Relaxed point defects in Hf2CP (P63/mmc)

Each is one defect in a periodic cell, named by the atoms that it adds and removes. Nearby atoms may have rearranged, and its site needn't be the most stable one. Unless it was free, the lattice is the bulk crystal's, which may come from another functional.

One interstitial He atom (C14HeHf28P14), relaxed in r2SCAN with the lattice free:
57
Lattice="6.8517 5.9337 0 1.7129 -8.9006 0 0 0 -11.9965" pbc="T T T"
Hf 5.128 -4.953 -10.772
Hf 1.719 -4.926 -10.772
Hf 3.447 -1.987 -10.772
Hf 5.144 0.99 -10.761
Hf 6.861 -1.982 -10.742
Hf 1.712 0.989 -10.742
Hf 6.859 3.963 -10.742
P 1.718 -6.841 -9.052
P 6.787 -3.996 -9.052
P 1.789 -1.028 -9.052
P 3.431 -3.955 -9.012
P 5.144 -0.984 -9.009
P 3.435 1.978 -9.009
P 6.854 1.976 -9.009
He 0.005 0.001 -8.098
Hf 1.719 -4.938 -7.255
Hf 5.139 -4.946 -7.255
Hf 3.436 -1.981 -7.255
Hf 5.144 0.99 -7.258
Hf 6.806 -1.948 -7.244
Hf 1.769 1.019 -7.244
Hf 6.857 3.898 -7.244
C 3.44 -5.936 -6.004
C 1.711 -2.972 -6.004
C 5.142 -2.957 -6.004
C 3.426 0.01 -6.004
C 6.851 -0.008 -6.004
C 5.155 2.967 -6.004
C 0.005 0.001 -5.885
Hf 1.716 -6.924 -4.757
Hf 3.431 -3.955 -4.759
Hf 6.86 -3.956 -4.757
Hf 1.718 -0.985 -4.757
Hf 5.139 -0.984 -4.749
Hf 3.438 1.981 -4.749
Hf 6.856 1.972 -4.749
P 1.719 -4.946 -3.008
P 5.146 -4.943 -3.008
P 3.429 -1.977 -3.008
P 6.851 -1.973 -3.002
P 1.725 0.993 -3.002
P 5.144 0.99 -3.008
P 6.857 3.949 -3.002
Hf 1.716 -6.924 -1.266
Hf 3.431 -3.955 -1.276
Hf 6.86 -3.956 -1.266
Hf 1.717 -0.985 -1.266
Hf 5.152 -0.992 -1.266
Hf 3.424 1.974 -1.266
Hf 6.857 1.988 -1.266
C 3.425 -5.934 -0.025
C 1.72 -2.96 -0.025
C 5.148 -2.971 -0.025
C 0.005 0.001 -0.01
C 3.435 0.002 -0.017
C 6.854 0.003 -0.017
C 5.144 2.964 -0.017
